Relaxed surfaces of ZnIn2Te4 (I-4)

Miller indices refer to the conventional cell with roughly a = 6.1 Å, c = 12.2 Å. A slab's termination, or an adsorbate's site, needn't be the most stable one. Unless it was free, the lattice is the bulk crystal's, which may come from another functional.

A (100) slab (8 In, 16 Te and 4 Zn atoms), relaxed in r2SCAN+rVV10:
28
Lattice="6.0592 0 0 0 12.1504 0 0 0 26.9387" pbc="T T F"
Te 1.592 7.374 6.949
Te 4.597 10.79 6.879
In 0.02 9.02 8.413
Zn 2.656 6.543 9.063
In 3.408 11.677 9.113
Te 1.433 4.457 10.088
Te 4.772 1.669 10.234
Te 4.411 7.833 10.432
Te 1.436 10.446 10.527
Zn 0.005 0.044 11.909
In 3.006 3.053 11.941
In 6.036 6.079 11.866
Te 4.429 10.561 13.245
Te 1.758 7.682 13.349
Te 1.271 1.607 13.59
Te 4.66 4.486 13.694
Zn 3.025 6.12 15.029
In 0.023 9.128 14.997
In 3.053 0.003 15.072
Te 1.594 4.371 16.411
Te 4.677 1.758 16.507
Te 4.317 7.744 16.704
Te 1.596 10.532 16.851
In 5.681 5.601 17.826
Zn 0.374 0.468 17.876
In 3.01 2.945 18.526
Te 1.438 1.299 19.99
Te 4.491 4.715 20.06

A (100) slab (12 In, 24 Te and 6 Zn atoms), relaxed in r2SCAN+rVV10 with the first 14 atoms held:
42
Lattice="6.0592 0 0 0 12.1504 0 0 0 32.9979" pbc="T T F"
Te 1.275 1.633 13.59
Te 4.665 4.442 13.709
In 3.03 0 14.984
Zn 3.03 6.075 14.984
In 0 9.113 14.984
Te 1.394 4.442 16.259
Te 4.785 1.633 16.378
Te 4.304 7.709 16.62
Te 1.635 10.517 16.739
Zn 0 0 18.014
In 3.03 3.038 18.014
In 0 6.075 18.014
Te 4.424 10.517 19.288
Te 1.755 7.709 19.408
Te 1.588 7.357 6.936
Te 4.616 10.784 6.87
In 0.023 9.004 8.406
Zn 2.656 6.526 9.047
In 3.416 11.667 9.099
Te 1.431 4.445 10.078
Te 4.776 1.664 10.213
Te 4.416 7.798 10.42
Te 1.44 10.45 10.515
Zn 0.016 0.054 11.897
In 3.017 3.051 11.92
In 6.036 6.055 11.876
Te 4.439 10.55 13.191
Te 1.757 7.677 13.326
Te 1.273 1.602 19.672
Te 4.649 4.475 19.807
Zn 3.014 6.129 21.101
In 0.012 9.126 21.078
In 3.053 12.13 21.122
Te 1.589 4.375 22.483
Te 4.673 1.723 22.578
Te 4.313 7.739 22.785
Te 1.599 10.521 22.92
In 5.673 5.591 23.899
Zn 0.374 0.451 23.95
In 3.007 2.929 24.592
Te 1.441 1.281 26.062
Te 4.473 4.708 26.128
